Relaxed structures from a DFT study of these cases:
- a regular Si-Si bond with added S near the interface of SiO2 on Si(001) (model 2)
- a regular Si-Si bond near the interface of SiO2 on Si(001) (model 2)

They can include metastable forms and reference structures, such as a clean host or a free molecule. Learned potentials proposed many of the starting structures, and made any amorphous part.

A periodic cell (H6O84SSi167, charge +2), relaxed in HSE06:
258
Lattice="12.1738 0 0 0 12.1738 0 0.0833 -0.0539 29.9199" pbc="T T T"
H 12.106 8.168 0.077
Si 9.046 6.945 0.235
Si 7.011 10.742 0.558
Si 4.115 5.265 0.696
O 7.838 7.924 0.709
Si 0.945 0.389 0.807
O 8.603 5.571 0.961
Si 10.052 3.003 1.097
O 3.929 6.814 1.111
Si 11.15 7.746 1.113
H 3.525 1.23 1.199
Si 0.012 4.093 1.232
O 2.056 11.423 1.178
Si 4.914 1.758 1.253
Si 10.915 11.63 1.262
O 3.001 9.102 1.93
Si 7.313 8.849 1.97
Si 6.156 0.053 2.234
Si 1.14 2.329 2.287
Si 8.741 4.585 2.255
Si 4.749 3.763 2.389
Si 9.936 1.142 2.488
Si 12.055 6.063 2.481
Si 3.561 7.658 2.453
Si 11.002 9.65 2.482
Si 2.524 10.566 2.483
Si 5.602 8.017 3.549
Si 7.945 0.662 3.644
Si 6.746 4.276 3.557
Si 9.041 9.194 3.636
Si 4.366 11.502 3.639
Si 2.961 3.004 3.684
Si 1.802 6.671 3.719
Si 10.281 5.454 3.84
Si 0.644 10.217 3.845
Si 11.664 1.807 3.872
Si 6.145 6.132 4.918
Si 3.691 1.172 4.99
Si 7.327 2.479 4.999
Si 4.955 9.73 5.05
Si 8.506 11.001 5.027
Si 2.404 4.833 5.065
Si 9.651 7.354 5.052
Si 0.062 12.105 5.135
Si 10.992 3.648 5.161
Si 1.238 8.427 5.184
Si 4.306 5.484 6.322
Si 1.907 0.563 6.426
Si 5.509 1.836 6.359
Si 9.134 3.031 6.429
Si 7.876 6.711 6.418
Si 11.512 7.886 6.439
Si 3.118 9.095 6.423
Si 6.728 10.376 6.426
Si 10.348 11.543 6.406
Si 0.628 4.264 6.498
Si 4.915 3.667 7.723
Si 6.127 0.03 7.757
Si 9.758 1.192 7.767
Si 1.258 2.39 7.783
Si 8.534 4.877 7.761
Si 12.159 6.091 7.821
Si 3.7 7.275 7.766
Si 7.3 8.541 7.779
Si 10.947 9.731 7.779
Si 2.5 10.924 7.786
Si 7.956 0.599 9.137
Si 11.588 1.768 9.137
Si 3.092 3.034 9.096
Si 6.735 4.254 9.128
Si 1.842 6.719 9.13
Si 5.496 7.921 9.146
Si 9.126 9.133 9.136
Si 0.623 10.341 9.107
Si 4.323 11.576 9.121
Si 10.34 5.468 9.162
Si 2.481 4.867 10.433
Si 3.699 1.213 10.476
Si 7.345 2.415 10.492
Si 10.965 3.608 10.467
Si 6.163 6.103 10.479
Si 9.744 7.328 10.494
Si 1.216 8.553 10.5
Si 4.897 9.764 10.497
Si 8.549 10.952 10.514
Si 12.194 12.115 10.529
Si 1.884 0.565 11.838
Si 5.52 1.804 11.844
Si 0.649 4.221 11.76
Si 4.33 5.463 11.771
Si 3.039 9.208 11.827
Si 9.168 3.006 11.87
Si 7.957 6.76 11.891
Si 11.537 7.961 11.869
Si 6.719 10.382 11.865
Si 10.364 11.493 11.927
Si 3.714 7.333 13.022
Si 1.304 2.423 13.122
Si 12.202 6.076 13.061
Si 9.774 1.168 13.248
Si 4.968 3.665 13.156
Si 8.525 4.883 13.185
Si 6.048 -0.018 13.254
Si 7.339 8.605 13.265
Si 2.436 10.96 13.316
Si 10.948 9.689 13.416
Si 1.901 6.669 14.278
Si 10.502 5.178 14.395
Si 11.719 1.713 14.483
Si 3.156 2.994 14.453
Si 5.442 7.986 14.453
Si 7.872 0.637 14.565
Si 6.743 4.315 14.586
Si 4.261 11.533 14.717
Si 9.012 9.324 14.841
Si 0.618 10.357 14.754
Si 2.565 4.909 15.612
Si 6.064 6.216 15.8
Si 1.409 8.372 15.779
Si 7.429 2.494 15.883
Si 11.145 3.483 15.858
Si 3.697 1.284 15.966
Si 12.211 0.099 16.082
Si 4.841 9.616 16.056
Si 8.437 11.189 16.17
S 10.231 6.191 16.406
Si 8.727 7.696 16.605
O 7.358 6.858 16.69
Si 0.813 4.402 17.038
Si 4.073 6.024 17.018
Si 12.115 7.195 17.075
Si 5.58 2.026 17.203
Si 9.383 2.646 17.202
Si 10.126 0.339 17.255
Si 3.27 8.257 17.258
Si 1.873 0.853 17.404
Si 6.653 10.168 17.472
O 0.521 5.878 17.807
O 5.354 3.451 17.948
O 11.476 8.262 18.091
H 2.293 11.863 18.22
O 5.929 0.978 18.388
O 8.915 7.966 18.407
Si 1.595 2.914 18.621
O 9.146 3.402 18.655
Si 4.308 4.431 18.688
O 2.95 8.563 18.836
O 3.022 3.541 19.125
Si 7.328 8.529 19.093
O 10.002 10.17 19.097
Si 5.961 11.704 19.076
Si 10.355 8.638 19.154
Si 10.512 11.692 19.388
O 6.33 7.337 19.534
O 4.502 11.349 19.66
O 12.083 11.741 19.799
O 0.586 2.925 19.881
O 5.027 5.037 19.991
Si 8.934 3.212 20.262
H 7.869 9.126 20.327
O 7.056 11.69 20.266
Si 2.887 8.322 20.444
O 7.953 1.957 20.506
Si 5.44 6.458 20.624
O 10.834 8.215 20.597
O 9.639 -0.01 20.657
O 2.32 0.028 20.839
O 1.373 7.867 20.813
O 10.368 2.896 20.918
O 4.068 7.288 20.895
Si 8.13 0.447 21.045
O 8.257 4.489 20.993
Si 3.622 11.244 21.014
O 3.159 9.713 21.191
Si 0.738 12.089 21.168
Si 11.932 2.732 21.255
Si 12.102 7.752 21.549
O 11.755 6.203 21.741
O 0.137 1.264 21.797
O 6.36 6.059 21.893
O 0.56 10.895 22.194
O 4.552 11.649 22.25
Si 7.328 4.799 22.31
O 0.135 3.764 22.411
H 7.943 0.323 22.488
O 6.522 3.45 22.721
O 12.037 8.584 22.933
Si 12.007 5.229 22.997
Si 12.134 10.123 23.463
O 8.221 5.211 23.592
O 4.955 1.545 23.716
Si 4.577 -0.018 23.788
O 1.12 5.793 23.757
O 10.666 10.724 23.773
O 10.773 5.311 24.007
Si 6.072 2.646 24.069
O 3.104 11.864 24.388
Si 9.399 4.793 24.637
O 0.97 10.314 24.715
O 5.686 11.391 24.655
O 7.316 1.886 24.788
O 9.537 3.184 24.755
O 8.177 10.627 24.784
O 3.206 5.238 25.042
O 5.588 6.345 24.964
O 6.296 8.871 24.975
Si 9.697 11.09 25.023
O 5.423 3.731 25.054
O 9.629 0.535 25.194
Si 1.626 5.415 25.234
Si 8.807 1.915 25.438
Si 6.703 10.379 25.377
Si 2.321 10.899 25.421
Si 4.716 5.094 25.507
O 0.951 3.993 25.655
Si 6.016 7.591 25.903
O 3.271 9.676 25.877
O 9.172 5.475 26.085
O 1.242 6.641 26.216
O 10.301 10.189 26.215
O 2.873 2.401 26.545
Si 1.361 2.906 26.796
O 7.341 7.237 26.75
O 2 11.703 26.773
O 0.404 1.577 26.867
O 4.815 7.894 26.936
O 8.731 2.193 27.022
O 6.652 10.536 27.002
H 3.599 2.611 27.138
O 4.723 5.139 27.119
Si 8.248 6.022 27.299
Si 3.696 8.99 27.289
O 11.988 8.516 27.517
Si 1.057 7.443 27.612
Si 11.085 9.878 27.585
Si 0.85 0.217 27.663
O 7.287 4.798 27.769
O 2.393 8.303 27.948
O 11.934 11.224 27.888
O 5.403 2.904 28.099
O 1.204 3.694 28.179
Si 5.754 4.492 28.163
O 5.474 0.282 28.297
O 4.389 10.051 28.308
Si 5.804 10.859 28.373
O 9.259 0.153 28.531
Si 8.847 1.715 28.548
O 9.116 6.586 28.549
O 0.888 6.281 28.744
O 9.952 9.782 28.761
Si 5.837 1.665 29.06
O 1.302 0.681 29.152
O 7.428 1.814 29.306
Si 1.304 4.804 29.323
O 9.843 2.649 29.413
O 5.473 5.114 29.616
Si 9.369 11.088 29.602
O 2.855 4.779 29.828

A periodic cell (H6O84SSi167, charge +2), relaxed in HSE06:
258
Lattice="12.1738 0 0 0 12.1738 0 0.0833 -0.0539 29.9199" pbc="T T T"
H 12.102 8.171 0.074
Si 9.043 6.953 0.228
Si 7.021 10.753 0.549
Si 4.104 5.265 0.682
O 7.832 7.933 0.697
Si 0.929 0.409 0.827
O 8.592 5.581 0.955
Si 10.047 3.015 1.101
O 3.897 6.812 1.097
Si 11.141 7.756 1.107
H 3.515 1.237 1.177
Si 4.904 1.763 1.24
Si 0.006 4.106 1.229
O 2.041 11.436 1.175
Si 10.907 11.644 1.277
O 2.982 9.108 1.918
Si 7.304 8.856 1.957
Si 6.145 0.059 2.222
Si 8.727 4.595 2.249
Si 1.123 2.344 2.297
Si 4.735 3.767 2.378
Si 3.541 7.662 2.438
Si 9.916 1.155 2.49
Si 12.039 6.073 2.478
Si 10.987 9.656 2.48
Si 2.509 10.572 2.474
Si 6.731 4.281 3.546
Si 5.586 8.022 3.53
Si 7.923 0.672 3.639
Si 9.023 9.2 3.629
Si 4.353 11.508 3.626
Si 2.949 3.013 3.678
Si 1.786 6.68 3.71
Si 10.264 5.464 3.833
Si 0.628 10.225 3.839
Si 11.642 1.822 3.874
Si 6.124 6.137 4.903
Si 3.671 1.176 4.977
Si 7.303 2.487 4.993
Si 9.627 7.36 5.045
Si 4.934 9.732 5.034
Si 8.482 11.008 5.018
Si 2.385 4.842 5.053
Si 0.038 12.114 5.125
Si 10.966 3.66 5.159
Si 1.216 8.431 5.174
Si 5.483 1.841 6.348
Si 4.286 5.486 6.309
Si 1.881 0.574 6.409
Si 9.106 3.04 6.424
Si 7.85 6.715 6.408
Si 11.488 7.893 6.428
Si 3.097 9.099 6.406
Si 6.704 10.381 6.414
Si 10.323 11.553 6.394
Si 0.608 4.276 6.484
Si 6.099 0.037 7.745
Si 4.882 3.668 7.715
Si 3.674 7.276 7.746
Si 9.735 1.203 7.758
Si 1.235 2.403 7.767
Si 8.498 4.881 7.758
Si 12.131 6.096 7.81
Si 7.269 8.544 7.765
Si 10.918 9.739 7.761
Si 2.467 10.928 7.759
Si 7.929 0.611 9.123
Si 11.569 1.788 9.121
Si 3.06 3.038 9.094
Si 6.695 4.255 9.122
Si 10.311 5.468 9.149
Si 1.818 6.722 9.11
Si 5.462 7.923 9.13
Si 9.097 9.136 9.116
Si 0.593 10.35 9.084
Si 4.281 11.585 9.092
Si 2.441 4.873 10.428
Si 3.663 1.206 10.466
Si 7.313 2.42 10.488
Si 10.937 3.617 10.469
Si 6.106 6.101 10.47
Si 9.711 7.328 10.471
Si 1.186 8.556 10.467
Si 4.838 9.769 10.46
Si 8.519 10.957 10.488
Si 12.185 12.136 10.499
Si 1.859 0.559 11.846
Si 5.485 1.79 11.83
Si 0.616 4.233 11.768
Si 4.273 5.473 11.78
Si 11.517 7.945 11.831
Si 2.989 9.219 11.809
Si 6.655 10.409 11.805
Si 9.137 3.012 11.871
Si 7.917 6.751 11.854
Si 10.349 11.527 11.871
Si 3.62 7.349 13.022
Si 1.272 2.425 13.117
Si 4.914 3.646 13.127
Si 12.164 6.086 13.084
Si 9.735 1.16 13.24
Si 8.486 4.897 13.185
Si 7.235 8.605 13.167
Si 10.981 9.722 13.312
Si 2.416 10.947 13.333
Si 6.014 12.147 13.252
Si 1.833 6.696 14.341
Si 10.462 5.193 14.425
Si 5.36 7.994 14.424
Si 11.68 1.712 14.463
Si 3.123 2.984 14.454
Si 6.69 4.277 14.543
Si 7.845 0.598 14.572
Si 8.981 9.451 14.578
Si 4.255 11.502 14.741
Si 0.589 10.342 14.768
Si 2.546 4.908 15.612
Si 5.969 6.18 15.712
Si 7.402 2.481 15.863
Si 11.099 3.466 15.857
Si 1.332 8.375 15.895
Si 3.677 1.268 15.964
Si 8.683 7.629 15.965
Si 12.176 0.095 16.061
Si 4.865 9.585 16.105
Si 8.409 11.129 16.186
O 7.372 6.859 16.422
S 10.164 6.216 16.459
Si 0.786 4.364 17.008
Si 4.059 5.993 17.05
Si 5.574 1.992 17.195
Si 9.352 2.604 17.2
Si 12.048 7.196 17.243
Si 10.111 0.292 17.259
Si 3.265 8.24 17.305
Si 1.849 0.808 17.384
Si 6.728 10.003 17.544
O 0.471 5.809 17.802
O 5.357 3.381 18.011
H 2.261 11.805 18.186
O 6 0.875 18.281
O 11.393 8.046 18.407
Si 1.563 2.864 18.583
O 9.135 3.369 18.645
Si 4.294 4.372 18.714
O 2.976 8.522 18.89
Si 5.997 11.637 19.05
O 2.988 3.487 19.088
O 10.023 10.13 19.07
O 8.894 7.834 19.206
Si 7.349 8.416 19.326
Si 10.515 11.638 19.4
O 6.289 7.193 19.509
Si 10.307 8.605 19.456
O 4.516 11.37 19.634
O 0.54 2.891 19.826
O 12.08 11.723 19.834
O 4.937 4.969 20.056
Si 8.929 3.189 20.256
O 7.055 11.688 20.267
O 7.941 1.942 20.498
Si 2.942 8.318 20.51
H 7.289 9.234 20.551
O 9.636 -0.029 20.653
Si 5.423 6.39 20.651
O 2.327 0.017 20.813
O 10.356 2.853 20.914
O 1.449 7.881 20.937
O 10.991 8.564 20.89
Si 8.131 0.435 21.044
O 8.274 4.473 20.988
O 4.094 7.267 20.967
Si 3.651 11.266 20.999
Si 11.927 2.729 21.228
O 3.241 9.726 21.209
Si 0.753 12.089 21.187
Si 12.201 7.86 21.719
O 0.173 1.285 21.802
O 11.732 6.326 21.803
O 6.36 6.007 21.911
O 4.557 11.709 22.239
O 0.13 3.827 22.319
Si 7.361 4.78 22.315
O 0.613 10.924 22.257
H 7.949 0.318 22.488
O 6.579 3.422 22.735
Si 12.015 5.264 22.978
O 0.069 8.608 23.153
O 8.259 5.211 23.587
Si 12.203 10.183 23.556
O 4.975 1.571 23.736
O 1.151 5.78 23.737
Si 4.604 0.009 23.785
O 10.704 10.737 23.798
O 10.811 5.293 24.028
Si 6.109 2.649 24.088
O 3.147 11.911 24.425
Si 9.426 4.789 24.641
O 5.72 11.4 24.625
O 7.335 1.872 24.815
O 9.553 3.179 24.759
O 0.98 10.468 24.832
O 8.205 10.632 24.786
O 3.229 5.228 25.032
O 5.6 6.359 24.957
O 6.317 8.881 24.967
Si 9.721 11.095 25.038
O 5.473 3.751 25.064
O 9.654 0.538 25.221
Si 1.648 5.409 25.217
Si 6.725 10.39 25.364
Si 8.829 1.915 25.452
Si 4.739 5.103 25.502
Si 2.379 10.973 25.488
O 0.97 3.988 25.637
Si 6.036 7.602 25.893
O 3.302 9.714 25.896
O 9.19 5.47 26.088
O 1.266 6.631 26.208
O 10.311 10.191 26.234
O 2.897 2.441 26.566
O 7.362 7.243 26.738
Si 1.372 2.915 26.79
O 0.434 1.572 26.852
O 4.839 7.906 26.931
O 2.109 11.757 26.866
O 8.749 2.209 27.034
O 6.658 10.551 26.99
O 4.738 5.154 27.116
H 3.613 2.64 27.174
Si 8.263 6.028 27.293
Si 3.72 8.997 27.294
O 12.012 8.515 27.512
Si 1.08 7.441 27.599
Si 11.12 9.883 27.587
Si 0.886 0.236 27.683
O 7.299 4.811 27.777
O 2.416 8.299 27.938
O 11.989 11.219 27.874
O 5.419 2.916 28.099
O 1.167 3.702 28.17
Si 5.765 4.506 28.161
O 5.478 0.29 28.291
O 4.414 10.045 28.329
Si 5.818 10.868 28.366
O 9.281 0.159 28.53
O 9.127 6.596 28.544
Si 8.857 1.719 28.552
O 0.902 6.29 28.742
O 9.995 9.793 28.775
Si 5.845 1.671 29.054
O 1.273 0.729 29.181
O 7.437 1.806 29.31
Si 1.3 4.807 29.313
O 9.845 2.658 29.419
O 5.473 5.125 29.615
Si 9.388 11.095 29.601
O 2.855 4.76 29.807

A periodic cell (H6O84SSi167, charge +1, net moment 1 μB), relaxed in HSE06:
258
Lattice="12.1738 0 0 0 12.1738 0 0.0833 -0.0539 29.9199" pbc="T T T"
H 12.12 8.165 0.077
Si 9.057 6.954 0.221
Si 7.035 10.751 0.553
Si 4.109 5.25 0.673
O 7.842 7.92 0.705
Si 0.927 0.4 0.847
O 8.62 5.567 0.928
Si 10.048 3.005 1.104
O 3.9 6.799 1.087
Si 11.155 7.748 1.107
H 3.517 1.233 1.165
Si 4.906 1.758 1.232
Si 0.011 4.089 1.226
O 2.045 11.426 1.171
Si 10.912 11.63 1.298
O 2.985 9.097 1.908
Si 7.312 8.849 1.961
Si 6.146 0.054 2.222
Si 8.733 4.595 2.239
Si 1.126 2.336 2.307
Si 4.737 3.759 2.375
Si 3.546 7.65 2.429
Si 9.915 1.148 2.495
Si 12.048 6.06 2.473
Si 10.995 9.64 2.491
Si 2.515 10.56 2.471
Si 6.735 4.278 3.539
Si 5.587 8.013 3.528
Si 7.923 0.664 3.643
Si 9.027 9.191 3.636
Si 4.355 11.497 3.625
Si 2.956 3.005 3.682
Si 1.793 6.67 3.708
Si 10.268 5.459 3.829
Si 0.637 10.216 3.842
Si 11.64 1.815 3.88
Si 6.127 6.13 4.903
Si 3.675 1.167 4.978
Si 7.307 2.484 4.991
Si 9.632 7.35 5.049
Si 4.938 9.723 5.034
Si 8.486 11 5.021
Si 2.389 4.834 5.056
Si 0.041 12.107 5.126
Si 10.966 3.657 5.161
Si 1.223 8.421 5.174
Si 5.488 1.834 6.348
Si 4.289 5.479 6.312
Si 1.884 0.568 6.41
Si 9.108 3.036 6.428
Si 7.852 6.706 6.41
Si 11.494 7.886 6.429
Si 3.101 9.091 6.408
Si 6.706 10.371 6.415
Si 10.328 11.545 6.398
Si 0.611 4.27 6.486
Si 6.103 0.027 7.744
Si 4.887 3.659 7.716
Si 3.679 7.269 7.75
Si 9.74 1.196 7.759
Si 1.239 2.397 7.769
Si 8.498 4.875 7.764
Si 12.136 6.09 7.812
Si 7.273 8.535 7.769
Si 10.922 9.731 7.765
Si 2.468 10.923 7.759
Si 7.934 0.6 9.121
Si 11.575 1.779 9.125
Si 3.065 3.03 9.096
Si 6.693 4.251 9.129
Si 1.822 6.717 9.114
Si 5.465 7.917 9.135
Si 9.101 9.128 9.119
Si 0.598 10.341 9.088
Si 4.281 11.577 9.09
Si 10.315 5.464 9.151
Si 2.45 4.867 10.427
Si 3.666 1.196 10.468
Si 7.319 2.409 10.484
Si 10.943 3.611 10.466
Si 6.107 6.099 10.481
Si 9.713 7.321 10.477
Si 1.188 8.549 10.476
Si 4.84 9.768 10.461
Si 8.521 10.949 10.49
Si 12.182 12.123 10.507
Si 5.49 1.784 11.828
Si 0.626 4.228 11.762
Si 4.269 5.477 11.794
Si 11.518 7.944 11.838
Si 2.997 9.206 11.818
Si 6.657 10.395 11.803
Si 1.863 0.54 11.85
Si 9.14 3.008 11.863
Si 7.916 6.753 11.861
Si 10.352 11.503 11.883
Si 1.279 2.414 13.107
Si 4.931 3.644 13.125
Si 12.171 6.078 13.073
Si 3.62 7.348 13.057
Si 9.738 1.154 13.226
Si 8.502 4.891 13.173
Si 7.253 8.617 13.172
Si 6.023 12.141 13.246
Si 10.944 9.696 13.34
Si 2.417 10.927 13.348
Si 11.684 1.7 14.448
Si 3.133 2.976 14.437
Si 10.465 5.206 14.411
Si 1.813 6.705 14.365
Si 5.388 7.987 14.43
Si 6.704 4.296 14.537
Si 7.848 0.611 14.565
Si 8.97 9.348 14.631
Si 4.27 11.487 14.742
Si 0.578 10.306 14.774
Si 2.551 4.896 15.594
Si 6.017 6.191 15.738
Si 7.409 2.496 15.848
Si 11.1 3.468 15.812
Si 12.18 0.08 16.038
Si 3.69 1.263 15.951
Si 1.282 8.352 15.963
Si 4.881 9.568 16.117
Si 8.433 11.124 16.13
S 10.142 6.273 16.35
Si 8.62 7.83 16.391
O 7.343 6.83 16.522
Si 0.785 4.331 16.967
Si 4.066 5.978 17.024
Si 10.112 0.298 17.227
Si 5.587 1.997 17.182
Si 9.369 2.612 17.171
Si 11.961 7.123 17.274
Si 3.262 8.221 17.305
Si 1.857 0.785 17.359
Si 6.768 9.991 17.542
O 0.476 5.757 17.78
O 5.367 3.375 18.017
H 2.27 11.781 18.161
O 6.009 0.874 18.265
Si 1.568 2.842 18.54
O 11.291 7.821 18.536
O 9.167 3.372 18.629
Si 4.286 4.365 18.696
O 3.004 8.493 18.904
O 10.161 10.104 18.972
Si 6.011 11.632 19.023
O 2.986 3.466 19.064
Si 7.275 8.452 19.424
Si 10.557 11.629 19.351
O 6.279 7.162 19.52
O 8.835 7.944 19.539
Si 10.309 8.612 19.532
O 4.53 11.371 19.623
O 0.539 2.883 19.785
O 12.108 11.758 19.837
O 4.902 4.954 20.059
Si 8.953 3.18 20.23
O 7.054 11.689 20.256
O 7.979 1.922 20.469
Si 2.966 8.309 20.52
H 7.003 9.27 20.622
O 9.646 12.077 20.61
Si 5.414 6.362 20.655
O 2.351 0.026 20.82
O 10.371 2.844 20.912
O 11.062 8.694 20.939
Si 8.16 0.413 21.009
O 8.289 4.454 20.977
O 4.106 7.258 21.008
O 1.478 7.88 20.972
Si 3.67 11.264 20.984
Si 11.948 2.751 21.195
O 3.258 9.728 21.206
Si 0.775 12.121 21.188
Si 12.232 7.917 21.748
O 0.215 1.326 21.807
O 11.705 6.4 21.833
O 6.356 5.967 21.913
O 4.571 11.695 22.238
O 0.15 3.885 22.254
Si 7.373 4.753 22.298
O 0.629 10.978 22.285
H 7.997 0.307 22.458
O 6.604 3.386 22.717
Si 12.015 5.294 22.958
O 0.132 8.649 23.195
O 8.263 5.183 23.582
Si 12.22 10.225 23.574
O 4.984 1.564 23.737
O 1.152 5.791 23.733
Si 4.625 0.001 23.774
O 10.709 10.747 23.813
O 10.816 5.269 24.015
Si 6.124 2.64 24.077
O 3.174 11.925 24.445
Si 9.43 4.783 24.64
O 5.732 11.396 24.629
O 7.341 1.859 24.816
O 9.558 3.176 24.803
O 8.208 10.612 24.8
O 0.971 10.538 24.869
O 5.492 3.752 25.04
O 5.566 6.355 24.955
O 6.297 8.876 24.965
O 3.216 5.182 25.05
Si 9.721 11.088 25.051
O 9.65 0.528 25.246
Si 1.64 5.41 25.212
Si 6.725 10.376 25.369
Si 8.823 1.906 25.473
Si 4.733 5.077 25.509
Si 2.381 11.013 25.509
O 0.912 4.016 25.642
Si 6.013 7.592 25.888
O 3.27 9.744 25.947
O 9.199 5.498 26.073
O 1.288 6.641 26.203
O 10.31 10.178 26.245
O 2.84 2.494 26.45
H 3.14 1.608 26.656
O 7.348 7.247 26.727
Si 1.31 2.909 26.759
O 0.369 1.566 26.879
O 4.818 7.906 26.926
O 2.145 11.875 26.862
O 6.651 10.536 26.996
O 8.719 2.183 27.056
O 4.769 5.14 27.118
Si 8.272 6.05 27.285
Si 3.71 8.993 27.322
O 12.004 8.48 27.507
Si 1.083 7.422 27.604
Si 11.126 9.851 27.588
Si 0.861 0.239 27.7
O 7.331 4.833 27.79
O 12.042 11.162 27.855
O 2.407 8.293 27.965
O 5.55 2.898 28.09
O 1.165 3.678 28.156
Si 5.798 4.49 28.159
O 5.457 0.276 28.287
O 4.416 10.03 28.357
Si 5.821 10.859 28.379
O 9.354 0.138 28.521
O 9.139 6.631 28.529
Si 8.871 1.682 28.567
O 0.901 6.261 28.732
O 10.018 9.775 28.787
Si 5.87 1.649 29.055
O 1.247 0.725 29.194
Si 1.305 4.777 29.305
O 7.465 1.68 29.354
O 9.839 2.652 29.421
O 5.479 5.105 29.612
Si 9.411 11.082 29.609
O 2.857 4.745 29.801
